Relaxed structures: Pnma La2TiO5(100) on Fdd2 Sr3As4(010)

2 cells of La2TiO5(100) on 2 of Sr3As4(010), with [010] along [101]; the film is strained by +3.0% and −3.1% in the plane and +0.1% along its normal. The learned potential PET-MAD placed the film on the substrate, for up to three pairs of terminations. DFT then relaxed up to 6 Å on each side of the interface, with the rest of the substrate held and the rest of the film rigid, and the same atoms of each slab alone.

The interface (40 As, 32 La, 80 O, 30 Sr and 16 Ti atoms), relaxed in r2SCAN+rVV10:
198
Lattice="2.9918 7.4358 0 -8.9755 7.4358 0 0 0 57.6" pbc="T T F"
As -1.534 4.974 6.71
As -4.526 12.409 6.71
Sr -4.499 3.936 6.807
Sr 1.485 3.936 6.807
As -6.03 8.73 7.928
As -0.046 8.73 7.928
As -6.018 6.245 8.198
As -0.034 6.245 8.198
Sr -2.989 7.372 8.275
Sr -5.981 14.808 8.275
As -7.562 9.878 9.542
As -1.579 9.878 9.542
Sr -1.609 3.7 9.618
Sr -4.6 11.135 9.618
Sr -6.155 7.476 11.126
Sr -0.172 7.476 11.126
As -3.116 6.129 11.195
As -6.107 13.565 11.195
As -1.482 2.44 12.563
Sr -4.48 3.718 12.605
As -1.482 4.996 12.648
As -4.474 9.876 12.563
Sr -7.472 11.154 12.605
As -4.474 12.432 12.648
As -6.093 8.713 14.032
As -0.109 8.713 14.032
Sr -3.142 7.404 14.088
Sr 2.841 7.404 14.088
Sr -1.646 3.686 15.595
Sr -4.638 11.122 15.595
As -4.597 4.995 15.652
As 1.387 4.995 15.652
As 0.014 1.278 17.036
As -2.978 8.714 17.036
As -2.978 6.158 17.12
Sr -5.976 7.436 17.078
Sr 0.008 7.436 17.078
As -5.969 13.593 17.12
As -1.605 2.441 18.504
As -4.597 9.877 18.504
Sr 1.345 3.75 18.561
Sr -1.646 11.186 18.561
As -6.093 6.159 20.124
As -0.109 6.159 20.124
Sr -3.142 7.468 20.068
Sr 2.841 7.468 20.068
As -7.465 9.876 21.509
As -1.482 9.876 21.509
Sr -1.488 3.718 21.551
As -4.474 4.996 21.593
As 1.51 4.996 21.593
Sr -4.48 11.154 21.551
As -0.111 1.291 22.939
As -3.125 8.72 22.947
Sr -0.158 7.398 22.989
Sr -6.145 7.381 23.052
Sr 1.404 3.72 24.57
As -1.565 4.979 24.572
Sr -1.632 11.123 24.552
As -4.549 12.412 24.684
Sr 0.016 0.106 25.806
As 0.037 8.684 25.84
Sr -2.973 7.434 25.875
As 0.085 6.213 26
As -6.022 8.645 26.044
As -6.024 6.163 26.283
As -1.565 9.682 27.387
Sr -1.554 3.694 27.473
As -7.56 9.903 27.591
Sr -4.384 10.875 27.553
O -0.943 5.27 29.216
O -1.905 2.357 29.404
O -4.632 7.019 29.735
O -3.358 10.891 29.682
La -0.16 1.299 30.193
La 1.068 4.945 30.157
La -2.412 6.366 30.534
La -0.902 10.085 30.455
Ti -5.477 7.317 31.224
O 1.788 6.906 31.253
Ti -4.033 11.093 31.274
O 0.364 3.183 31.477
O -7.245 8.059 31.548
O -5.793 11.809 31.496
O -1.295 8.113 31.713
O -2.853 4.377 31.801
O -6.316 5.588 31.779
O -4.798 9.32 31.774
O -0.406 5.652 32.039
O -1.885 1.884 32.197
O -4.045 6.878 32.329
O -2.534 10.595 32.291
Ti -1.229 3.635 32.425
Ti 0.343 7.394 32.372
La -6.752 9.996 33.037
La -5.3 13.73 33.04
La -4.664 4.958 33.582
La -3.162 8.694 33.572
O 0.775 7.273 34.102
O -0.883 3.671 34.169
O -8.008 8.334 34.442
O -6.508 12.028 34.437
O -6.646 5.648 34.671
O -5.106 9.356 34.69
O -3.473 6.659 34.984
O -1.977 10.376 34.984
La -0.99 1.552 35.595
La 0.506 5.27 35.595
La -6.313 7.662 36.05
La -4.817 11.38 36.05
Ti -3.023 6.623 36.716
Ti -1.528 10.341 36.716
O -0.061 3.333 36.922
O 1.434 7.051 36.922
O -1.363 5.897 37.126
O 0.133 9.615 37.126
O -3.793 4.623 37.168
O -2.297 8.341 37.168
O -8.284 8.336 37.471
O -5.852 9.613 37.518
O -6.788 12.054 37.471
O -4.356 13.331 37.518
O -4.547 7.055 37.711
O -3.052 10.773 37.711
Ti -7.516 10.341 37.92
Ti -6.02 14.058 37.92
La -1.822 3.94 38.589
La -0.326 7.658 38.589
La -5.47 5.275 39.036
La -3.974 8.993 39.036
O 0.995 2.949 39.648
O 2.491 6.667 39.648
O -2.143 1.931 39.979
O -0.647 5.649 39.979
O -3.52 4.596 40.165
O -2.025 8.314 40.165
O -5.166 7.306 40.493
O -3.67 11.023 40.493
La -0.19 1.251 41.101
La 1.306 4.969 41.101
La -2.349 6.297 41.554
La -0.853 10.014 41.554
Ti -5.608 7.393 42.222
Ti -4.112 11.111 42.222
O 0.376 3.191 42.423
O 1.872 6.909 42.423
O -7.297 8.058 42.624
O -5.801 11.775 42.624
O -6.37 5.609 42.672
O -4.874 9.327 42.672
O -1.875 1.902 42.979
O -2.807 4.346 43.024
O -0.379 5.62 42.979
O -1.311 8.064 43.024
O -4.112 6.901 43.226
O -2.616 10.618 43.226
Ti -1.143 3.62 43.427
Ti 0.353 7.338 43.427
La -6.835 10.019 44.092
La -5.339 13.737 44.092
La -4.68 4.966 44.543
La -3.184 8.684 44.543
O -0.684 3.575 45.158
O 0.812 7.292 45.158
O -8.01 8.314 45.484
O -6.514 12.031 45.484
O -6.625 5.628 45.697
O -5.129 9.346 45.697
O -3.219 6.565 45.989
O -1.723 10.283 45.989
La -1.019 1.571 46.604
La 0.477 5.289 46.604
La -6.41 7.684 47.139
La -4.914 11.402 47.139
Ti -2.958 6.578 47.745
Ti -1.462 10.296 47.745
O -0.196 3.395 47.861
O 1.3 7.113 47.861
O -3.8 4.609 48.051
O -2.304 8.327 48.051
O -8.353 8.385 48.347
O -6.857 12.102 48.347
O -1.374 5.876 48.475
O 0.122 9.594 48.475
O -5.888 9.615 48.64
O -4.392 13.332 48.64
O -4.516 7.045 48.759
O -3.021 10.763 48.759
Ti -7.681 10.33 48.917
Ti -6.185 14.048 48.917
La -1.778 3.893 49.726
La -0.282 7.611 49.726
La -5.349 5.219 49.936
La -3.853 8.937 49.936
O 0.595 3.153 50.453
O 2.091 6.871 50.453
O -3.573 4.497 50.887
O -2.077 8.214 50.887

The strained slab of Pnma La2TiO5(100) alone (32 La, 80 O and 16 Ti atoms), relaxed in r2SCAN+rVV10:
128
Lattice="2.9918 7.4358 0 -8.9755 7.4358 0 0 0 35.84" pbc="T T F"
O -1.981 2.401 7.155
O -0.486 6.119 7.156
O -4.609 7.042 7.547
O -3.114 10.76 7.547
La -0.389 1.353 8.12
La 1.107 5.071 8.122
La -2.386 6.39 8.303
La -0.89 10.108 8.303
Ti -5.445 7.339 9.033
Ti -3.949 11.057 9.033
O 0.32 3.211 9.318
O 1.816 6.929 9.319
O -7.229 8.097 9.279
O -5.734 11.816 9.279
O -2.837 4.399 9.591
O -6.26 5.605 9.582
O -1.34 8.117 9.591
O -4.764 9.323 9.582
O -1.933 1.898 9.99
O -0.436 5.615 9.991
O -4.007 6.896 10.145
O -2.511 10.613 10.144
Ti -1.198 3.812 10.3
Ti 0.298 7.531 10.3
La -6.708 10.004 10.823
La -5.212 13.723 10.823
La -4.641 4.986 11.408
La -3.145 8.704 11.408
O -0.985 3.713 12.053
O 0.511 7.432 12.052
O -8.016 8.356 12.24
O -6.521 12.074 12.24
O -6.614 5.669 12.512
O -5.118 9.387 12.511
O -3.478 6.69 12.813
O -1.982 10.408 12.813
La -0.995 1.583 13.425
La 0.501 5.301 13.425
La -6.318 7.693 13.88
La -4.822 11.411 13.88
Ti -3.029 6.654 14.546
Ti -1.533 10.372 14.546
O -0.067 3.364 14.752
O 1.429 7.082 14.752
O -3.799 4.654 14.998
O -1.369 5.928 14.956
O -2.303 8.372 14.998
O 0.127 9.646 14.956
O -8.29 8.367 15.301
O -5.858 9.644 15.348
O -6.794 12.085 15.301
O -4.362 13.362 15.348
O -4.553 7.086 15.541
O -3.057 10.804 15.541
Ti -7.522 10.372 15.75
Ti -6.026 14.089 15.75
La -1.828 3.971 16.419
La -0.332 7.689 16.419
La -5.475 5.306 16.866
La -3.979 9.024 16.866
O 0.989 2.98 17.478
O 2.485 6.698 17.478
O -2.149 1.962 17.809
O -0.653 5.68 17.809
O -3.526 4.628 17.995
O -2.03 8.345 17.995
O -5.172 7.337 18.323
O -3.676 11.055 18.323
La -0.195 1.282 18.931
La 1.3 5 18.931
La -2.355 6.328 19.384
La -0.859 10.046 19.384
Ti -5.614 7.424 20.052
Ti -4.118 11.142 20.052
O 0.37 3.222 20.253
O 1.866 6.94 20.253
O -6.376 5.641 20.502
O -7.302 8.089 20.454
O -4.88 9.358 20.502
O -5.806 11.807 20.454
O -1.88 1.933 20.809
O -0.385 5.651 20.809
O -2.812 4.377 20.854
O -1.316 8.095 20.854
O -4.117 6.932 21.056
O -2.621 10.649 21.056
Ti -1.149 3.651 21.257
Ti 0.347 7.369 21.257
La -6.84 10.05 21.922
La -5.344 13.768 21.922
La -4.685 4.997 22.372
La -3.19 8.715 22.372
O -0.689 3.606 22.988
O 0.806 7.324 22.988
O -8.016 8.345 23.314
O -6.52 12.063 23.314
O -6.631 5.659 23.527
O -5.135 9.377 23.527
O -3.225 6.596 23.82
O -1.729 10.314 23.82
La -1.024 1.602 24.433
La 0.472 5.32 24.433
La -6.416 7.715 24.969
La -4.92 11.433 24.969
Ti -2.964 6.609 25.575
Ti -1.468 10.327 25.575
O -0.202 3.426 25.691
O 1.294 7.144 25.691
O -3.806 4.64 25.881
O -2.31 8.358 25.881
O -8.359 8.416 26.177
O -6.863 12.134 26.177
O -1.379 5.907 26.305
O 0.117 9.625 26.305
O -5.894 9.646 26.47
O -4.398 13.364 26.47
O -4.522 7.076 26.589
O -3.026 10.794 26.589
Ti -7.687 10.361 26.747
Ti -6.191 14.079 26.747
La -1.784 3.924 27.556
La -0.288 7.642 27.556
La -5.355 5.25 27.765
La -3.859 8.968 27.765
O 0.59 3.184 28.283
O 2.086 6.902 28.283
O -3.579 4.528 28.717
O -2.083 8.246 28.717
